Relaxed structures from a DFT study of SiMe3(NHSiMe3) adsorbed on bare monoclinic HfO2(-111)

They can include metastable forms and reference structures, such as a clean host or a free molecule. Learned potentials proposed many of the starting structures, and made any amorphous part.

A slab (C6H19Hf36NO72Si2), relaxed in r2SCAN+rVV10 with the first 36 atoms held:
136
Lattice="11.8704 0 0 -4.9449 11.0328 0 0 0 33" pbc="T T F"
O 7.925 3.174 5
O 2.319 6.852 5
O -3.286 10.529 5
O 10.59 0.415 5.448
O 4.985 4.093 5.448
O -0.62 7.771 5.448
O 4.385 0.5 5.553
O -1.22 4.177 5.553
O 5.045 7.855 5.553
O 8.164 0.628 5.949
Hf 9.442 2.306 5.904
O 2.559 4.306 5.949
Hf 3.837 5.984 5.904
O -3.046 7.983 5.949
Hf -1.768 9.662 5.904
O 1.771 1.988 6.135
O 8.036 5.665 6.135
O 2.431 9.343 6.135
Hf 3.791 2.556 6.16
Hf -1.815 6.234 6.16
Hf 4.451 9.911 6.16
Hf 6.25 0.095 6.445
Hf 0.579 0.316 6.425
Hf 0.645 3.773 6.445
Hf 6.844 3.994 6.425
Hf 6.91 7.45 6.445
Hf 1.239 7.671 6.425
O 5.826 2.099 6.943
O 0.221 5.776 6.943
O 6.486 9.454 6.943
O -0.571 2.208 7.154
O 5.695 5.886 7.154
O 0.089 9.564 7.154
O 8.513 3.061 7.492
O 2.908 6.738 7.492
O -2.697 10.416 7.492
O 3.733 2.899 8.136
O -1.87 6.56 8.13
O 4.398 10.251 8.13
O 6.633 0.182 8.499
O 1.036 3.856 8.501
O 7.297 7.533 8.493
O 0.229 0.262 8.735
O 6.492 3.941 8.733
O 0.885 7.614 8.732
Hf -0.113 5.694 9.033
Hf 6.146 9.376 9.03
Hf 5.471 2.035 9.055
O 4.215 0.425 9.207
O -1.389 4.107 9.212
O 4.871 7.788 9.188
Hf -0.281 2.239 9.268
Hf 5.98 5.915 9.268
Hf 0.373 9.593 9.269
Hf 8.538 3.529 9.498
Hf 2.932 7.217 9.493
Hf -2.67 10.888 9.497
O 9.644 1.668 9.57
O 4.044 5.358 9.59
O -1.575 9.023 9.558
Hf 8.366 0.079 9.739
Hf -2.838 7.43 9.736
Hf 2.788 3.748 9.776
O 8.031 5.506 10.046
O 2.419 9.198 10.033
O 1.768 1.836 10.056
O 7.224 1.918 10.281
O 1.623 5.593 10.287
O -3.994 9.266 10.28
O -1.086 6.584 10.631
O 5.173 10.231 10.643
O 4.503 2.884 10.664
O -0.259 2.688 11.272
O 6.044 6.449 11.264
O 0.38 10.02 11.29
O 8.819 3.566 11.631
O 3.19 7.279 11.614
O -2.385 10.908 11.609
O -3.172 7.349 11.834
O 3.07 11.027 11.833
O 2.428 3.677 11.888
Hf 1.413 1.765 12.334
Hf 7.602 1.997 12.339
Hf 7.671 5.451 12.334
Hf 1.999 5.698 12.34
Hf 2.07 9.134 12.34
Hf -3.597 9.351 12.331
O 0.226 0.106 12.642
O 6.475 3.785 12.587
Hf -1.151 6.884 12.603
Hf 5.133 10.577 12.605
Hf 4.445 3.214 12.723
O 0.045 5.135 12.709
O 0.872 7.459 12.701
O 5.661 1.455 12.778
Hf -1.19 3.461 12.837
Hf 5.076 7.161 12.833
O 6.375 8.828 12.87
Hf -0.542 10.812 12.866
O 3.93 5.34 13.122
O 9.531 1.567 13.157
O -1.745 8.954 13.243
O 3.23 1.629 13.346
O -2.355 5.357 13.347
O 3.931 9.039 13.329
O 0.333 2.617 13.774
O 6.553 6.229 13.785
O 1.006 9.975 13.781
H 1.615 4.301 14.436
H 7.23 1.137 14.632
H 7.666 2.918 14.684
H 2.136 6.04 14.784
H 5.448 4.381 14.913
C 7.341 2.036 15.249
N 4.805 3.617 15.171
C 1.982 5.027 15.174
H 3.764 0.934 15.7
H 0.314 11.019 15.833
H 1.153 5.113 15.885
H 8.146 1.824 15.956
Si 5.715 2.393 16.111
Si 3.487 4.412 16.106
H 4.737 6.536 16.212
C 4.702 0.83 16.251
H 2.129 2.46 16.741
C 4.245 5.894 16.95
H 4.451 0.588 17.285
C 2.722 3.19 17.298
H 3.474 6.49 17.445
H 6.896 3.917 17.664
H 4.997 5.627 17.693
C 6.23 3.058 17.786
H 2.028 3.751 17.93
H 3.4 2.65 17.955
H 6.799 2.28 18.302
H 5.412 3.357 18.44

A slab (C6H19Hf36NO72Si2), relaxed in r2SCAN+rVV10 with the first 36 atoms held:
136
Lattice="11.8704 0 0 -4.9449 11.0328 0 0 0 33" pbc="T T F"
O 7.925 3.174 5
O 2.319 6.852 5
O -3.286 10.529 5
O 10.59 0.415 5.448
O 4.985 4.093 5.448
O -0.62 7.771 5.448
O 4.385 0.5 5.553
O -1.22 4.177 5.553
O 5.045 7.855 5.553
O 8.164 0.628 5.949
Hf 9.442 2.306 5.904
O 2.559 4.306 5.949
Hf 3.837 5.984 5.904
O -3.046 7.983 5.949
Hf -1.768 9.662 5.904
O 1.771 1.988 6.135
O 8.036 5.665 6.135
O 2.431 9.343 6.135
Hf 3.791 2.556 6.16
Hf -1.815 6.234 6.16
Hf 4.451 9.911 6.16
Hf 6.25 0.095 6.445
Hf 0.579 0.316 6.425
Hf 0.645 3.773 6.445
Hf 6.844 3.994 6.425
Hf 6.91 7.45 6.445
Hf 1.239 7.671 6.425
O 5.826 2.099 6.943
O 0.221 5.776 6.943
O 6.486 9.454 6.943
O -0.571 2.208 7.154
O 5.695 5.886 7.154
O 0.089 9.564 7.154
O 8.513 3.061 7.492
O 2.908 6.738 7.492
O -2.697 10.416 7.492
O 3.735 2.885 8.132
O -1.87 6.569 8.132
O 4.398 10.246 8.127
O 6.632 0.184 8.499
O 1.034 3.857 8.496
O 7.299 7.534 8.498
O 0.228 0.261 8.734
O 6.492 3.941 8.729
O 0.884 7.62 8.739
Hf 5.485 2.025 9.035
Hf -0.117 5.703 9.031
Hf 6.15 9.377 9.031
O 4.215 0.429 9.217
O -1.389 4.108 9.192
O 4.879 7.784 9.204
Hf -0.286 2.24 9.268
Hf 5.98 5.914 9.273
Hf 0.371 9.601 9.303
Hf 8.541 3.541 9.497
Hf 2.933 7.216 9.494
Hf -2.669 10.885 9.504
O 9.644 1.673 9.572
O 4.035 5.348 9.561
O -1.572 9.022 9.576
Hf 8.372 0.081 9.729
Hf 2.773 3.757 9.741
Hf -2.838 7.427 9.748
O 1.761 1.834 10.045
O 8.027 5.513 10.046
O 2.427 9.197 10.033
O 7.223 1.922 10.273
O 1.617 5.596 10.275
O -3.987 9.271 10.281
O 4.527 2.9 10.647
O -1.091 6.553 10.646
O 5.172 10.245 10.626
O -0.265 2.722 11.277
O 5.991 6.352 11.289
O 0.384 10.041 11.318
O 8.824 3.567 11.619
O 3.225 7.244 11.611
O -2.395 10.926 11.64
O 8.039 0.001 11.818
O 2.429 3.682 11.826
O -3.19 7.345 11.84
Hf 1.409 1.774 12.311
Hf 7.609 1.999 12.321
Hf 2.005 5.679 12.325
Hf 2.074 9.132 12.32
Hf -3.602 9.355 12.334
Hf 7.674 5.453 12.352
O 0.201 0.112 12.614
Hf 4.465 3.221 12.628
Hf -1.133 6.888 12.618
O 0.89 7.458 12.634
Hf 5.116 10.568 12.594
O 6.49 3.78 12.666
O 5.694 1.453 12.82
O 0.097 5.138 12.844
O 6.335 8.816 12.757
Hf -1.188 3.462 12.871
Hf 5.072 7.149 12.861
Hf -0.549 10.825 12.968
O -1.688 8.927 13.14
O 9.464 1.601 13.231
O 3.857 5.283 13.236
O 3.249 1.691 13.294
O -2.34 5.346 13.337
O 3.934 9.032 13.327
O 0.332 2.582 13.77
O 6.602 6.301 13.783
O 1.07 9.951 13.789
H -3.685 10.265 14.717
H 8.042 8.46 14.846
H 5.512 2.393 14.939
H -0.057 7.981 14.874
H 4.027 3.39 15.182
H -1.515 6.979 15.271
C -3.546 9.387 15.363
H 0.093 10.49 15.463
N -0.897 10.761 15.513
C -0.827 7.763 15.619
H 1.581 1.843 15.677
C 4.751 2.716 15.654
Si -1.796 9.315 16.052
H 7.581 9.512 16.155
Si 3.872 1.248 16.441
H 5.266 3.31 16.413
H -0.327 7.352 16.5
C 2.063 1.627 16.635
H 1.506 0.827 17.127
H 1.957 2.521 17.257
C -2.005 9.217 17.914
H 5.773 0.783 17.962
C 4.724 1.06 18.1
H -2.566 8.298 18.119
H -1.05 9.136 18.436
H -2.568 10.043 18.351
H 4.713 2.023 18.619
H 4.267 0.324 18.758

A slab (C6H19Hf36NO72Si2), relaxed in r2SCAN+rVV10 with the first 36 atoms held:
136
Lattice="11.8704 0 0 -4.9449 11.0328 0 0 0 33" pbc="T T F"
O 7.925 3.174 5
O 2.319 6.852 5
O -3.286 10.529 5
O 10.59 0.415 5.448
O 4.985 4.093 5.448
O -0.62 7.771 5.448
O 4.385 0.5 5.553
O -1.22 4.177 5.553
O 5.045 7.855 5.553
O 8.164 0.628 5.949
Hf 9.442 2.306 5.904
O 2.559 4.306 5.949
Hf 3.837 5.984 5.904
O -3.046 7.983 5.949
Hf -1.768 9.662 5.904
O 1.771 1.988 6.135
O 8.036 5.665 6.135
O 2.431 9.343 6.135
Hf 3.791 2.556 6.16
Hf -1.815 6.234 6.16
Hf 4.451 9.911 6.16
Hf 6.25 0.095 6.445
Hf 0.579 0.316 6.425
Hf 0.645 3.773 6.445
Hf 6.844 3.994 6.425
Hf 6.91 7.45 6.445
Hf 1.239 7.671 6.425
O 5.826 2.099 6.943
O 0.221 5.776 6.943
O 6.486 9.454 6.943
O -0.571 2.208 7.154
O 5.695 5.886 7.154
O 0.089 9.564 7.154
O 8.513 3.061 7.492
O 2.908 6.738 7.492
O -2.697 10.416 7.492
O 3.736 2.884 8.131
O -1.866 6.577 8.129
O 4.394 10.256 8.137
O 6.642 0.18 8.501
O 1.032 3.856 8.493
O 7.293 7.538 8.499
O 0.226 0.264 8.733
O 6.49 3.936 8.733
O 0.89 7.618 8.734
Hf 5.493 2.017 9.034
Hf -0.12 5.698 9.029
Hf 6.132 9.39 9.055
O 4.215 0.431 9.208
O -1.396 4.111 9.181
O 4.877 7.78 9.206
Hf -0.287 2.239 9.267
Hf 5.98 5.916 9.27
Hf 0.379 9.595 9.266
Hf 8.536 3.543 9.494
Hf 2.936 7.211 9.496
Hf -2.673 10.885 9.498
O 9.649 1.681 9.594
O 4.032 5.346 9.56
O -1.564 9.024 9.574
Hf 2.768 3.754 9.736
Hf -2.845 7.434 9.738
Hf 8.393 0.072 9.777
O 1.765 1.83 10.046
O 8.024 5.523 10.03
O 2.43 9.192 10.055
O 7.228 1.916 10.291
O 1.612 5.589 10.277
O -3.984 9.275 10.278
O 4.521 2.905 10.635
O -1.095 6.551 10.64
O 5.159 10.232 10.666
O -0.222 2.787 11.258
O 5.989 6.343 11.292
O 0.411 10.059 11.267
O 8.794 3.606 11.614
O 3.222 7.235 11.607
O -2.387 10.924 11.632
O 2.434 3.675 11.833
O -3.198 7.352 11.831
O 8.04 0.003 11.891
Hf 1.402 1.781 12.326
Hf 7.606 2.027 12.342
Hf 2.008 5.677 12.329
Hf 2.081 9.121 12.325
Hf -3.603 9.355 12.337
Hf 7.669 5.465 12.354
O 0.199 0.119 12.547
Hf 4.454 3.209 12.608
Hf -1.132 6.902 12.602
O 0.888 7.465 12.625
O 5.654 1.459 12.724
O 6.48 3.784 12.713
Hf 5.118 10.567 12.721
Hf -1.192 3.494 12.831
O 6.332 8.815 12.78
Hf -0.527 10.817 12.832
O 0.112 5.156 12.877
Hf 5.062 7.14 12.864
O 9.525 1.675 13.136
O -1.669 8.914 13.142
O 3.86 5.28 13.24
O 3.248 1.683 13.346
O -2.334 5.366 13.328
O 3.9 8.984 13.345
O 0.287 2.557 13.778
O 6.599 6.308 13.79
O 0.989 9.959 13.767
H 7.182 0.657 14.404
H -3.335 10.499 14.504
H 7.771 8.84 14.703
H 10.605 0.954 14.907
H 7.936 2.201 15.058
N 10.363 0.01 15.237
C -3.715 9.741 15.197
C 7.566 1.195 15.277
H 2.314 9.341 15.752
H -2.866 9.431 15.809
H 6.693 1.304 15.93
Si 8.83 0.14 16.165
H 0.878 1.731 16.215
H 3.873 8.681 16.239
Si 6.813 10.526 16.23
C 3.156 9.478 16.435
H 6.103 8.269 16.95
C 0.655 1.005 17.004
H 1.595 0.743 17.497
C 6.336 9.206 17.462
H 2.795 9.365 17.46
H 9.484 2.051 17.615
H 0.015 1.491 17.74
C 9.112 1.038 17.789
H 7.211 9.017 18.092
H 5.503 9.448 18.119
H 8.148 1.13 18.297
H 9.797 0.544 18.478

A slab (C6H19Hf36NO72Si2), relaxed in r2SCAN+rVV10 with the first 36 atoms held:
136
Lattice="11.8704 0 0 -4.9449 11.0328 0 0 0 33" pbc="T T F"
O 7.925 3.174 5
O 2.319 6.852 5
O -3.286 10.529 5
O 10.59 0.415 5.448
O 4.985 4.093 5.448
O -0.62 7.771 5.448
O 4.385 0.5 5.553
O -1.22 4.177 5.553
O 5.045 7.855 5.553
O 8.164 0.628 5.949
Hf 9.442 2.306 5.904
O 2.559 4.306 5.949
Hf 3.837 5.984 5.904
O -3.046 7.983 5.949
Hf -1.768 9.662 5.904
O 1.771 1.988 6.135
O 8.036 5.665 6.135
O 2.431 9.343 6.135
Hf 3.791 2.556 6.16
Hf -1.815 6.234 6.16
Hf 4.451 9.911 6.16
Hf 6.25 0.095 6.445
Hf 0.579 0.316 6.425
Hf 0.645 3.773 6.445
Hf 6.844 3.994 6.425
Hf 6.91 7.45 6.445
Hf 1.239 7.671 6.425
O 5.826 2.099 6.943
O 0.221 5.776 6.943
O 6.486 9.454 6.943
O -0.571 2.208 7.154
O 5.695 5.886 7.154
O 0.089 9.564 7.154
O 8.513 3.061 7.492
O 2.908 6.738 7.492
O -2.697 10.416 7.492
O 3.732 2.884 8.133
O -1.868 6.565 8.127
O 4.391 10.23 8.129
O 6.633 0.179 8.495
O 1.032 3.855 8.501
O 7.291 7.537 8.499
O 0.226 0.26 8.727
O 6.488 3.939 8.738
O 0.887 7.615 8.733
Hf 5.485 2.024 9.031
Hf -0.116 5.7 9.031
Hf 6.147 9.376 9.032
O 4.216 0.428 9.21
O -1.382 4.104 9.217
O 4.88 7.781 9.235
Hf -0.287 2.232 9.273
Hf 5.975 5.916 9.306
Hf 0.373 9.59 9.272
O 9.634 1.67 9.549
Hf 8.538 3.534 9.491
Hf 2.938 7.207 9.508
Hf -2.672 10.89 9.499
O 4.027 5.342 9.567
O -1.568 9.027 9.569
Hf 8.37 0.079 9.731
Hf 2.765 3.747 9.749
Hf -2.841 7.436 9.732
O 1.761 1.83 10.048
O 8.039 5.515 10.029
O 2.421 9.187 10.045
O 7.22 1.917 10.275
O 1.622 5.599 10.282
O -3.989 9.277 10.277
O 4.517 2.883 10.645
O -1.095 6.573 10.622
O 5.182 10.274 10.624
O -0.286 2.636 11.296
O 5.977 6.294 11.323
O 0.392 10.054 11.286
O 8.822 3.559 11.613
O -2.411 10.912 11.63
O 3.217 7.259 11.664
O 2.405 3.657 11.837
O -3.18 7.347 11.821
O 3.081 11.026 11.817
Hf 7.606 1.991 12.33
Hf 7.681 5.431 12.31
Hf 2.005 5.672 12.334
Hf 2.069 9.129 12.336
Hf -3.617 9.347 12.338
Hf 1.402 1.763 12.361
Hf 4.47 3.198 12.616
Hf -1.151 6.884 12.589
O 0.861 7.459 12.624
Hf 5.11 10.566 12.595
O 0.215 0.084 12.728
O 6.499 3.759 12.681
O 0.065 5.126 12.727
O 6.302 8.788 12.701
O 5.694 1.441 12.823
Hf -1.196 3.462 12.862
Hf -0.535 10.802 12.874
Hf 5.078 7.123 12.987
O 3.914 5.225 13.146
O 9.46 1.592 13.234
O -1.743 8.94 13.223
O 3.261 1.663 13.34
O -2.329 5.346 13.331
O 3.906 9.087 13.365
O 0.337 2.628 13.789
O 6.695 6.272 13.781
O 0.979 9.93 13.784
H 1.813 6.585 14.655
H 1.76 4.774 14.781
H 7.805 8.215 14.825
H 5.516 4.341 15.009
H 6.858 9.714 15.124
H 4.027 3.375 15.335
C 1.994 5.713 15.299
N 4.593 7.168 15.424
H 3.93 7.948 15.402
C 7.265 8.805 15.568
C 4.704 4.151 15.717
Si 3.727 5.718 16.035
H 1.233 5.802 16.08
H 7.352 5.68 16.194
H -3.896 9.113 16.343
Si 6.002 7.71 16.414
H 5.144 3.75 16.632
C 6.951 6.236 17.043
H 4.751 9.611 17.39
H 7.794 6.605 17.634
H 6.383 5.554 17.676
C 5.301 8.758 17.799
C 3.411 5.824 17.882
H 2.803 6.694 18.14
H 2.838 4.934 18.163
H 6.111 9.162 18.411
H 4.309 5.841 18.499
H 4.625 8.213 18.457

A slab (C6H19Hf36NO72Si2), relaxed in r2SCAN+rVV10 with the first 36 atoms held:
136
Lattice="11.8704 0 0 -4.9449 11.0328 0 0 0 33" pbc="T T F"
O 7.925 3.174 5
O 2.319 6.852 5
O -3.286 10.529 5
O 10.59 0.415 5.448
O 4.985 4.093 5.448
O -0.62 7.771 5.448
O 4.385 0.5 5.553
O -1.22 4.177 5.553
O 5.045 7.855 5.553
O 8.164 0.628 5.949
Hf 9.442 2.306 5.904
O 2.559 4.306 5.949
Hf 3.837 5.984 5.904
O -3.046 7.983 5.949
Hf -1.768 9.662 5.904
O 1.771 1.988 6.135
O 8.036 5.665 6.135
O 2.431 9.343 6.135
Hf 3.791 2.556 6.16
Hf -1.815 6.234 6.16
Hf 4.451 9.911 6.16
Hf 6.25 0.095 6.445
Hf 0.579 0.316 6.425
Hf 0.645 3.773 6.445
Hf 6.844 3.994 6.425
Hf 6.91 7.45 6.445
Hf 1.239 7.671 6.425
O 5.826 2.099 6.943
O 0.221 5.776 6.943
O 6.486 9.454 6.943
O -0.571 2.208 7.154
O 5.695 5.886 7.154
O 0.089 9.564 7.154
O 8.513 3.061 7.492
O 2.908 6.738 7.492
O -2.697 10.416 7.492
O 3.737 2.892 8.131
O -1.867 6.571 8.129
O 4.396 10.256 8.133
O 6.639 0.183 8.5
O 1.032 3.857 8.496
O 7.297 7.537 8.495
O 0.226 0.264 8.735
O 6.491 3.938 8.738
O 0.886 7.619 8.733
Hf 5.488 2.025 9.042
Hf -0.12 5.697 9.031
Hf 6.142 9.382 9.034
O 4.215 0.429 9.199
O -1.396 4.109 9.19
O 4.872 7.786 9.184
Hf -0.287 2.244 9.273
Hf 5.978 5.918 9.268
Hf 0.373 9.597 9.271
Hf 8.537 3.532 9.506
Hf 2.934 7.217 9.493
Hf -2.671 10.891 9.499
O 9.646 1.672 9.584
O 4.039 5.35 9.577
O -1.568 9.024 9.568
Hf 2.773 3.754 9.744
Hf -2.838 7.434 9.735
Hf 8.375 0.082 9.754
O 1.761 1.837 10.046
O 8.029 5.516 10.038
O 2.42 9.198 10.043
O 7.223 1.913 10.296
O 1.614 5.593 10.275
O -3.991 9.272 10.276
O 4.508 2.883 10.646
O -1.087 6.56 10.644
O 5.17 10.229 10.651
O -0.248 2.76 11.273
O 6.015 6.423 11.27
O 0.388 10.055 11.286
O 8.821 3.58 11.629
O 3.213 7.249 11.601
O -2.375 10.912 11.614
O 2.433 3.687 11.839
O -3.174 7.364 11.825
O 8.028 -0.001 11.85
Hf 1.409 1.783 12.323
Hf 7.682 5.462 12.32
Hf 2 5.689 12.323
Hf 2.082 9.128 12.318
Hf -3.599 9.357 12.327
Hf 7.605 2.003 12.365
O 0.22 0.115 12.588
Hf 4.456 3.224 12.633
O 6.478 3.794 12.568
Hf -1.139 6.906 12.612
O 0.878 7.476 12.639
Hf 5.132 10.575 12.633
O 5.669 1.472 12.818
Hf -1.188 3.48 12.87
O 0.096 5.161 12.863
Hf 5.077 7.142 12.862
O 6.368 8.83 12.869
Hf -0.526 10.82 12.874
O 9.516 1.609 13.144
O 3.859 5.311 13.216
O -1.734 8.956 13.239
O 3.245 1.67 13.305
O -2.339 5.378 13.313
O 3.922 9.003 13.307
O 0.33 2.582 13.771
O 6.588 6.249 13.766
O 1.038 9.979 13.773
H 5.795 3.795 14.753
H 10.864 0.504 14.886
H 4.575 10.297 15.014
H 7.164 0.343 15.066
H 4.144 3.099 15.087
H 9.054 3.617 15.149
H 3.845 0.601 15.373
C 10.103 0.041 15.525
C 5.138 3.331 15.495
N 7.348 1.223 15.556
H -1.203 3.089 15.718
C 9.597 3.107 15.953
H 0.047 10.453 16.062
C 4.555 0.411 16.187
Si 8.96 1.362 16.24
H 4.957 4.117 16.232
Si 5.846 1.773 16.289
H 5.689 10.547 16.321
H 9.475 3.739 16.836
H 3.952 0.409 17.099
C 9.067 1.046 18.087
C 6.048 2.227 18.093
H 6.76 3.041 18.248
H 10.129 1.006 18.349
H 8.63 0.082 18.359
H 5.075 2.583 18.442
H 6.343 1.387 18.721
H 8.609 1.814 18.708

A slab (C6H19Hf36NO72Si2), relaxed in r2SCAN+rVV10 with the first 36 atoms held:
136
Lattice="11.8704 0 0 -4.9449 11.0328 0 0 0 33" pbc="T T F"
O 7.925 3.174 5
O 2.319 6.852 5
O -3.286 10.529 5
O 10.59 0.415 5.448
O 4.985 4.093 5.448
O -0.62 7.771 5.448
O 4.385 0.5 5.553
O -1.22 4.177 5.553
O 5.045 7.855 5.553
O 8.164 0.628 5.949
Hf 9.442 2.306 5.904
O 2.559 4.306 5.949
Hf 3.837 5.984 5.904
O -3.046 7.983 5.949
Hf -1.768 9.662 5.904
O 1.771 1.988 6.135
O 8.036 5.665 6.135
O 2.431 9.343 6.135
Hf 3.791 2.556 6.16
Hf -1.815 6.234 6.16
Hf 4.451 9.911 6.16
Hf 6.25 0.095 6.445
Hf 0.579 0.316 6.425
Hf 0.645 3.773 6.445
Hf 6.844 3.994 6.425
Hf 6.91 7.45 6.445
Hf 1.239 7.671 6.425
O 5.826 2.099 6.943
O 0.221 5.776 6.943
O 6.486 9.454 6.943
O -0.571 2.208 7.154
O 5.695 5.886 7.154
O 0.089 9.564 7.154
O 8.513 3.061 7.492
O 2.908 6.738 7.492
O -2.697 10.416 7.492
O 3.739 2.885 8.133
O -1.869 6.598 8.135
O 4.393 10.26 8.123
O 6.637 0.179 8.497
O 1.037 3.857 8.496
O 7.298 7.521 8.495
O 0.218 0.27 8.729
O 6.5 3.947 8.736
O 0.894 7.628 8.731
Hf 5.486 2.015 9.031
Hf -0.133 5.714 9.025
Hf 6.165 9.376 9.048
O 4.212 0.428 9.223
O -1.394 4.116 9.164
O 4.879 7.778 9.187
Hf -0.28 2.245 9.272
Hf 5.99 5.92 9.271
Hf 0.367 9.608 9.277
Hf 8.543 3.56 9.496
Hf 2.946 7.197 9.47
Hf -2.701 10.861 9.512
O 9.653 1.685 9.601
O 4.038 5.34 9.569
O -1.546 9.031 9.59
Hf 8.392 0.093 9.727
Hf 2.765 3.748 9.736
Hf -2.856 7.472 9.784
O 2.428 9.183 10.049
O 1.764 1.823 10.051
O 8.04 5.538 10.058
O -3.982 9.277 10.245
O 7.224 1.924 10.272
O 1.62 5.599 10.27
O 4.532 2.884 10.647
O -1.088 6.561 10.644
O 5.125 10.208 10.623
O -0.226 2.818 11.259
O 6.01 6.374 11.283
O 0.462 10.119 11.311
O 8.823 3.598 11.606
O 3.25 7.258 11.59
O -2.356 10.909 11.652
O 8.039 0.002 11.84
O 2.438 3.681 11.822
O -3.168 7.4 11.894
Hf 2.171 9.071 12.209
Hf 1.4 1.784 12.323
Hf 7.605 2.019 12.315
Hf 7.706 5.481 12.347
Hf 2.025 5.671 12.315
O 0.151 0.159 12.374
Hf 4.481 3.234 12.609
Hf -1.093 6.902 12.602
O 0.945 7.48 12.606
Hf -3.586 9.406 12.571
Hf 5.123 10.591 12.606
O 6.496 3.797 12.652
O 6.307 8.845 12.766
Hf -0.605 10.852 12.814
O 5.713 1.449 12.887
Hf -1.191 3.495 12.852
O 0.145 5.158 12.892
Hf 5.105 7.156 12.861
O -1.45 8.898 13.077
O 9.457 1.659 13.191
O 3.876 5.28 13.22
O 3.281 1.706 13.283
O -2.309 5.356 13.324
O 3.891 9.011 13.327
O 0.298 2.555 13.765
O 6.614 6.303 13.78
O 1.076 9.916 13.855
N -3.324 9.979 14.573
H 10.876 0.673 14.698
H -2.512 9.459 14.894
H 5.417 9.962 14.995
H 0.799 7.171 15.404
C 5.892 10.865 15.399
H -0.821 7.888 15.489
Si 0.94 9.656 15.485
H 3.804 0.082 15.553
C 0.207 7.973 15.853
H 5.257 0.952 16.042
H 1.44 1.842 15.95
H 3.287 9.044 15.995
Si -4.228 10.513 15.951
H 3.038 10.784 16.081
C -0.191 11.015 16.094
H 10.203 0.166 16.223
C 2.589 9.818 16.318
C 1.347 1.067 16.716
H 7.236 8.226 16.822
H 0.183 7.792 16.931
H -0.47 10.843 17.137
H 2.312 0.949 17.212
C 7.65 9.15 17.235
H 2.482 9.752 17.404
H 0.635 1.425 17.465
H -3.201 8.933 17.567
H 7.07 9.421 18.121

A slab (C6H19Hf36NO72Si2), relaxed in r2SCAN+rVV10 with the first 36 atoms held:
136
Lattice="11.8704 0 0 -4.9449 11.0328 0 0 0 33" pbc="T T F"
O 7.925 3.174 5
O 2.319 6.852 5
O -3.286 10.529 5
O 10.59 0.415 5.448
O 4.985 4.093 5.448
O -0.62 7.771 5.448
O 4.385 0.5 5.553
O -1.22 4.177 5.553
O 5.045 7.855 5.553
O 8.164 0.628 5.949
Hf 9.442 2.306 5.904
O 2.559 4.306 5.949
Hf 3.837 5.984 5.904
O -3.046 7.983 5.949
Hf -1.768 9.662 5.904
O 1.771 1.988 6.135
O 8.036 5.665 6.135
O 2.431 9.343 6.135
Hf 3.791 2.556 6.16
Hf -1.815 6.234 6.16
Hf 4.451 9.911 6.16
Hf 6.25 0.095 6.445
Hf 0.579 0.316 6.425
Hf 0.645 3.773 6.445
Hf 6.844 3.994 6.425
Hf 6.91 7.45 6.445
Hf 1.239 7.671 6.425
O 5.826 2.099 6.943
O 0.221 5.776 6.943
O 6.486 9.454 6.943
O -0.571 2.208 7.154
O 5.695 5.886 7.154
O 0.089 9.564 7.154
O 8.513 3.061 7.492
O 2.908 6.738 7.492
O -2.697 10.416 7.492
O 3.727 2.894 8.135
O -1.862 6.578 8.133
O 4.396 10.245 8.127
O 6.633 0.179 8.495
O 1.04 3.858 8.504
O 7.301 7.54 8.499
O 0.225 0.261 8.73
O 6.493 3.948 8.743
O 0.884 7.622 8.73
Hf 5.481 2.032 9.019
Hf -0.098 5.697 9.043
Hf 6.144 9.368 9.032
O 4.213 0.422 9.201
O -1.385 4.11 9.181
O 4.87 7.783 9.193
Hf -0.281 2.246 9.27
Hf 5.978 5.933 9.312
Hf 0.359 9.597 9.268
Hf 8.542 3.553 9.5
Hf 2.928 7.18 9.484
Hf -2.681 10.892 9.489
O 9.649 1.673 9.572
O 4.043 5.343 9.563
O -1.569 9.024 9.585
Hf 8.381 0.099 9.717
Hf -2.84 7.422 9.744
Hf 2.755 3.774 9.787
O 2.417 9.189 10.037
O 1.753 1.831 10.053
O 8.038 5.521 10.052
O 7.226 1.926 10.265
O 1.632 5.612 10.292
O -3.997 9.272 10.288
O 4.5 2.846 10.63
O -1.097 6.54 10.644
O 5.173 10.238 10.634
O -0.27 2.744 11.277
O 6.042 6.448 11.306
O 0.413 10.07 11.308
O 8.854 3.565 11.61
O 3.229 7.308 11.6
O -2.369 10.902 11.601
O 3.084 11.03 11.799
O 2.372 3.669 11.873
O -3.152 7.372 11.855
Hf 2.156 9.084 12.196
Hf 1.393 1.812 12.339
Hf 7.636 1.994 12.316
Hf -3.634 9.346 12.338
Hf 7.641 5.48 12.367
Hf 2.098 5.726 12.474
O 0.866 7.528 12.548
O 0.221 0.121 12.59
Hf 4.514 3.165 12.584
O 6.538 3.745 12.65
Hf -1.116 6.895 12.601
Hf 5.135 10.595 12.598
O 4.142 5.135 12.728
Hf -0.628 10.842 12.803
O 5.735 1.387 12.857
Hf -1.186 3.514 12.861
O 0.119 5.184 12.869
O 6.345 8.84 12.903
Hf 4.991 7.122 12.977
O 9.476 1.591 13.227
O 3.259 1.62 13.295
O -2.333 5.368 13.323
O -1.732 9.014 13.264
O 3.901 9.109 13.309
O 0.315 2.607 13.78
O 6.573 6.261 13.823
O 1.011 9.901 13.856
N 3.068 6.583 14.359
H 2.631 7.434 14.715
H 5.384 4.43 14.908
H 3.965 3.276 15.006
H 1.281 4.103 15.493
C 4.494 4.125 15.467
H 0.639 7.364 15.49
Si 0.929 9.839 15.508
H 3.699 0.087 15.614
H 5.093 1.163 15.773
Si 3.294 5.546 15.769
H -0.882 8.209 15.792
H 7.94 0.082 15.904
H 3.341 9.39 15.894
C 4.709 0.174 16.034
C 0.187 8.204 16.022
C 2.619 10.138 16.226
C 1.698 4.723 16.295
H 4.828 3.738 16.435
H 0.928 5.433 16.604
H 4.928 7.044 16.889
H 4.576 0.145 17.119
H 1.889 4.058 17.143
H 0.298 8.014 17.093
C 3.969 6.594 17.164
H 2.595 10.132 17.318
H 3.282 7.403 17.424
H 4.128 5.995 18.064
